Relaxed structures: C2/c NdNbO4(110) on P63mc ZnO(10-10)

2 cells of NdNbO4(110) on 4 of ZnO(10-10), with [001] along [0001]; the film is strained by +4.0% and +0.0% in the plane and −1.8% along its normal. The learned potential PET-MAD placed the film on the substrate, for up to three pairs of terminations. DFT then relaxed up to 6 Å on each side of the interface, with the rest of the substrate held and the rest of the film rigid, and the same atoms of each slab alone.

The interface (16 Nb, 16 Nd, 128 O and 64 Zn atoms), relaxed in r2SCAN+rVV10:
224
Lattice="0 5.2019 0 -12.9282 0 0 0 0 53.76" pbc="T T F"
O -11.315 3.217 6.559
O -8.083 3.217 6.559
O -4.851 3.217 6.559
O -1.619 3.217 6.559
Zn -11.319 5.027 6.883
Zn -8.087 5.027 6.883
Zn -4.855 5.027 6.883
Zn -1.623 5.027 6.883
Zn -9.699 2.608 7.361
Zn -6.467 2.608 7.361
Zn -3.235 2.608 7.361
Zn -0.003 2.608 7.361
O -9.703 0.644 7.488
O -6.471 0.644 7.488
O -3.239 0.644 7.488
O -0.007 0.644 7.488
O -9.697 3.235 9.317
O -6.465 3.235 9.317
O -3.233 3.235 9.317
O -0.001 3.235 9.317
Zn -9.698 5.194 9.39
Zn -6.465 5.194 9.39
Zn -3.233 5.194 9.39
Zn -0.002 5.194 9.39
Zn -11.313 2.624 10.235
Zn -8.081 2.624 10.235
Zn -4.849 2.624 10.235
Zn -1.617 2.624 10.235
O -11.313 0.644 10.267
O -8.081 0.644 10.267
O -4.849 0.644 10.267
O -1.617 0.644 10.267
Zn -11.312 0.002 12.121
Zn -8.08 0.002 12.121
Zn -4.848 0.002 12.121
Zn -1.616 0.002 12.121
O -11.312 3.228 12.121
O -8.08 3.228 12.121
O -4.848 3.228 12.121
O -1.616 3.228 12.121
O -9.696 0.627 13.054
O -6.464 0.627 13.054
O -3.232 0.627 13.054
O 0 0.627 13.054
Zn -9.696 2.603 13.054
Zn -6.464 2.603 13.054
Zn -3.232 2.603 13.054
Zn 0 2.603 13.054
Zn -9.696 0.002 14.92
Zn -6.464 0.002 14.92
Zn -3.232 0.002 14.92
Zn 0 0.002 14.92
O -9.696 3.228 14.92
O -6.464 3.228 14.92
O -3.232 3.228 14.92
O 0 3.228 14.92
O -11.312 0.627 15.853
O -8.08 0.627 15.853
O -4.848 0.627 15.853
O -1.616 0.627 15.853
Zn -11.312 2.603 15.853
Zn -8.08 2.603 15.853
Zn -4.848 2.603 15.853
Zn -1.616 2.603 15.853
Zn -11.312 0.002 17.719
Zn -8.08 0.002 17.719
Zn -4.848 0.002 17.719
Zn -1.616 0.002 17.719
O -11.312 3.228 17.719
O -8.08 3.228 17.719
O -4.848 3.228 17.719
O -1.616 3.228 17.719
O -9.696 0.627 18.652
O -6.464 0.627 18.652
O -3.232 0.627 18.652
O 0 0.627 18.652
Zn -9.696 2.603 18.652
Zn -6.464 2.603 18.652
Zn -3.232 2.603 18.652
Zn 0 2.603 18.652
Zn -9.696 0.002 20.518
Zn -6.464 0.002 20.518
Zn -3.232 0.002 20.518
Zn 0 0.002 20.518
O -9.696 3.228 20.518
O -6.464 3.228 20.518
O -3.232 3.228 20.518
O 0 3.228 20.518
O -11.312 0.627 21.451
O -8.08 0.627 21.451
O -4.848 0.627 21.451
O -1.616 0.627 21.451
Zn -11.312 2.603 21.451
Zn -8.08 2.603 21.451
Zn -4.848 2.603 21.451
Zn -1.616 2.603 21.451
Zn -8.134 0.01 23.302
Zn -4.8 0.009 23.305
O -11.343 3.208 23.332
O -8.086 3.241 23.317
O -4.836 3.244 23.299
Zn -11.274 5.186 23.315
Zn -1.671 5.165 23.3
O -1.608 3.188 23.352
O -6.466 0.708 24.052
O -0.021 0.6 24.157
Zn -9.697 2.576 24.229
Zn -3.267 2.554 24.235
O -9.704 0.608 24.295
O -3.222 0.581 24.322
Zn -12.921 2.564 24.302
Zn -6.451 2.664 24.256
Zn -6.478 0.122 25.865
Zn -0.013 5.051 25.914
O -9.753 3.234 26.062
O -3.273 3.151 26.095
O -6.391 3.37 26.111
Zn -9.652 0.01 26.263
O -0.001 3.032 26.317
Zn -3.316 5.119 26.256
Zn -1.738 2.186 26.824
O -4.969 0.728 26.924
O -7.982 0.898 26.896
Zn -8.078 2.843 26.948
O -11.424 0.37 26.968
Zn -11.142 2.252 27.038
O -1.55 0.253 27.09
Zn -4.811 2.692 27.191
O -8.258 4.032 28.584
O -2.181 2.5 28.703
Nd -6.519 0.634 28.835
Nd -0.076 4.076 28.756
O -10.893 2.903 28.916
O -5.22 2.743 29.173
O -4.208 0.059 29.472
O -11.505 0.27 29.758
Nb -2.791 1.168 29.868
Nb -9.336 3.318 29.916
O -8.221 1.823 30.083
O -1.404 0.007 30.333
O -0.242 2.579 30.69
O -6.552 4.734 30.865
Nb -5.111 3.589 30.952
Nb -11.978 1.205 31.217
O -3.216 2.114 31.418
O -9.35 4.39 31.46
O -10.38 2.006 31.831
O -5.868 2.275 32.036
O -3.885 4.535 32.057
Nd -7.996 1.015 32.291
Nd -1.562 3.74 32.312
O -12.399 5.003 32.377
Nd -4.27 1.147 33.515
O -12.818 2.382 33.504
Nd -10.685 3.748 33.501
O -6.365 5.069 33.629
O -1.93 0.135 33.983
O -8.395 2.736 33.983
O -9.05 0.137 34.317
O -2.586 2.738 34.317
Nb -0.618 1.256 34.822
Nb -7.082 3.857 34.822
O -12.162 0.083 35.072
O -5.698 2.684 35.072
O -10.587 2.487 35.591
O -4.122 5.088 35.591
Nb -9.202 1.309 35.84
Nb -2.738 3.91 35.84
O -0.779 2.434 36.341
O -7.244 5.035 36.341
O -7.888 2.434 36.676
O -1.424 5.035 36.676
O -9.956 0.148 37.07
Nd -5.553 1.401 37.113
O -3.492 2.748 37.07
Nd -12.018 4.002 37.113
O -3.888 0.154 38.412
Nd -1.827 1.496 38.365
O -10.352 2.756 38.412
Nd -8.291 4.097 38.365
O -12.416 0.468 38.8
O -5.952 3.068 38.8
O -6.607 0.469 39.134
O -0.143 3.07 39.134
Nb -11.104 1.588 39.639
Nb -4.64 4.189 39.639
O -9.72 0.416 39.889
O -3.256 3.017 39.889
O -1.68 0.219 40.408
O -8.144 2.82 40.408
Nb -6.76 1.642 40.657
Nb -0.296 4.243 40.657
O -4.801 0.165 41.158
O -11.265 2.766 41.158
O -11.91 0.165 41.493
O -5.446 2.766 41.493
O -7.514 0.48 41.887
Nd -3.111 1.734 41.93
O -1.05 3.081 41.887
Nd -9.575 4.335 41.93
Nd -12.278 1.815 43.237
Nd -5.814 4.416 43.237
O -1.494 0.511 43.343
O -7.958 3.112 43.343
O -9.985 0.933 43.603
O -3.521 3.534 43.603
O -4.25 0.904 44.17
O -10.714 3.505 44.17
Nb -8.627 1.873 44.545
Nb -2.163 4.473 44.545
O -7.234 0.613 44.753
O -0.77 3.214 44.753
O -12.236 0.749 45.446
O -5.772 3.35 45.446
Nb -4.528 1.95 45.724
Nb -10.992 4.551 45.724
O -2.184 0.226 46.135
O -8.648 2.827 46.135
O -9.476 0.227 46.349
O -3.012 2.828 46.349
Nd -0.832 2.039 46.696
Nd -7.296 4.64 46.696
O -5.391 0.963 46.998
O -11.855 3.564 46.998

The strained slab of C2/c NdNbO4(110) alone (16 Nb, 16 Nd and 64 O atoms), relaxed in r2SCAN+rVV10:
96
Lattice="0 5.2019 0 -12.9282 0 0 0 0 32" pbc="T T F"
O -2.03 1.976 6.852
O -8.494 4.577 6.852
Nd -6.601 0.851 7.224
Nd -0.137 3.452 7.223
O -4.405 0.135 7.482
O -10.868 2.735 7.482
O -11.732 0.137 7.667
O -5.269 2.739 7.667
Nb -2.877 0.974 8.126
Nb -9.341 3.575 8.126
O -8.097 2.178 8.409
O -1.633 4.779 8.409
O -0.208 2.268 9.116
O -6.673 4.87 9.116
Nb -11.711 1.026 9.28
Nb -5.247 3.627 9.28
O -3.185 2.065 9.658
O -9.65 4.667 9.658
O -10.339 2.023 10.171
O -3.875 4.624 10.171
O -5.922 2.364 10.456
O -12.386 4.965 10.456
Nd -8.066 1.095 10.588
Nd -1.602 3.696 10.588
Nd -4.285 1.145 11.776
Nd -10.749 3.746 11.776
O -12.864 2.471 11.886
O -6.4 5.072 11.885
O -1.974 0.154 12.26
O -8.438 2.755 12.26
O -9.094 0.155 12.593
O -2.63 2.756 12.593
Nb -0.662 1.274 13.098
Nb -7.126 3.875 13.098
O -12.206 0.102 13.349
O -5.742 2.703 13.349
O -10.63 2.506 13.867
O -4.166 5.107 13.867
Nb -9.246 1.328 14.116
Nb -2.782 3.929 14.116
O -0.823 2.453 14.617
O -7.287 5.053 14.617
O -7.932 2.452 14.952
O -1.468 5.053 14.952
O -10 0.166 15.346
O -3.536 2.767 15.346
Nd -5.597 1.42 15.39
Nd -12.061 4.021 15.39
Nd -1.87 1.515 16.642
Nd -8.335 4.116 16.642
O -3.931 0.173 16.688
O -10.395 2.774 16.688
O -12.46 0.486 17.077
O -5.996 3.087 17.077
O -6.651 0.488 17.41
O -0.187 3.089 17.41
Nb -11.147 1.607 17.915
Nb -4.683 4.208 17.915
O -9.763 0.434 18.166
O -3.299 3.035 18.166
O -1.724 0.237 18.684
O -8.188 2.838 18.684
Nb -6.803 1.661 18.933
Nb -0.339 4.262 18.933
O -4.845 0.184 19.435
O -11.309 2.785 19.435
O -11.954 0.184 19.769
O -5.489 2.785 19.769
O -7.557 0.499 20.163
Nd -3.155 1.752 20.207
O -1.093 3.1 20.163
Nd -9.619 4.354 20.207
Nd -12.321 1.834 21.514
Nd -5.857 4.435 21.514
O -1.538 0.529 21.619
O -8.002 3.13 21.619
O -10.028 0.952 21.88
O -3.564 3.553 21.88
O -4.294 0.923 22.446
O -10.758 3.524 22.446
Nb -8.671 1.891 22.822
Nb -2.206 4.492 22.822
O -7.277 0.632 23.029
O -0.813 3.233 23.029
O -12.279 0.767 23.722
O -5.815 3.368 23.722
Nb -4.572 1.969 24.001
Nb -11.036 4.57 24.001
O -2.227 0.244 24.412
O -8.692 2.845 24.412
O -9.519 0.246 24.626
O -3.055 2.847 24.626
Nd -0.876 2.058 24.973
Nd -7.34 4.659 24.973
O -5.435 0.982 25.274
O -11.899 3.583 25.274
